Relaxed crystal structures

ZrTi4N5 (R-3m), relaxed in PBE:
{"group": "R-3m", "cell": {"a": 3.056, "c": 37.417}, "sites": [["Zr", "3a", 0, 0, 0], ["Ti", "6c", 0, 0, 0.4028], ["Ti", "6c", 0, 0, 0.1991], ["N", "6c", 0, 0, 0.2958], ["N", "6c", 0, 0, 0.102], ["N", "3b", 0, 0, 0.5]]}

Zr3N4 (I-43d), relaxed in PBE:
{"group": "I-43d", "cell": {"a": 6.783}, "sites": [["Zr", "12a", 0.375, 0, 0.25], ["N", "16c", 0.0668, 0.0668, 0.0668]]}

ZrSi2N4 (Imma), relaxed in PBE:
{"group": "Imma", "cell": {"a": 5.931, "b": 5.894, "c": 8.269}, "sites": [["Si", "4a", 0, 0, 0], ["Zr", "4d", 0.25, 0.25, 0.75], ["Si", "4e", 0, 0.25, 0.3642], ["N", "8h", 0, 0.0093, 0.238], ["N", "8i", 0.2316, 0.25, 0.0109]]}

BeZrN2 (P3m1), relaxed in PBE:
{"group": "P3m1", "cell": {"a": 3.184, "c": 4.878}, "sites": [["Zr", "1a", 0, 0, 0], ["N", "1b", "1/3", "2/3", 0.2879], ["Be", "1c", "2/3", "1/3", 0.4491], ["N", "1c", "2/3", "1/3", 0.7857]]}

BeZrN2 (Cm), relaxed in PBE:
{"group": "Cm", "cell": {"a": 5.842, "b": 3.076, "c": 4.93, "beta": 85.52}, "sites": [["Zr", "2a", 0, 0, 0], ["N", "2a", 0.3137, 0, 0.2821], ["Be", "2a", 0.7383, 0, 0.461], ["N", "2a", 0.69, 0, 0.7902]]}

ZrV4N5 (R-3m), relaxed in PBE:
{"group": "R-3m", "cell": {"a": 3, "c": 36.308}, "sites": [["Zr", "3a", 0, 0, 0], ["V", "6c", 0, 0, 0.4034], ["V", "6c", 0, 0, 0.1978], ["N", "6c", 0, 0, 0.2944], ["N", "6c", 0, 0, 0.1033], ["N", "3b", 0, 0, 0.5]]}

ZrV4N5 (R-3m), no spin, relaxed in PBE:
{"group": "R-3m", "cell": {"a": 2.993, "c": 36.255}, "sites": [["Zr", "3a", 0, 0, 0], ["V", "6c", 0, 0, 0.4035], ["V", "6c", 0, 0, 0.1978], ["N", "6c", 0, 0, 0.2941], ["N", "6c", 0, 0, 0.1032], ["N", "3b", 0, 0, 0.5]]}

ZrTi4N5 (C2/m), relaxed in PBE:
{"group": "C2/m", "cell": {"a": 10.149, "b": 3.056, "c": 7.502, "beta": 119.4}, "sites": [["Zr", "2a", 0, 0, 0], ["Ti", "4i", 0.3981, 0, 0.5926], ["Ti", "4i", 0.8057, 0, 0.209], ["N", "4i", 0.2037, 0, 0.3081], ["N", "4i", 0.6057, 0, 0.8944], ["N", "2c", 0, 0, 0.5]]}
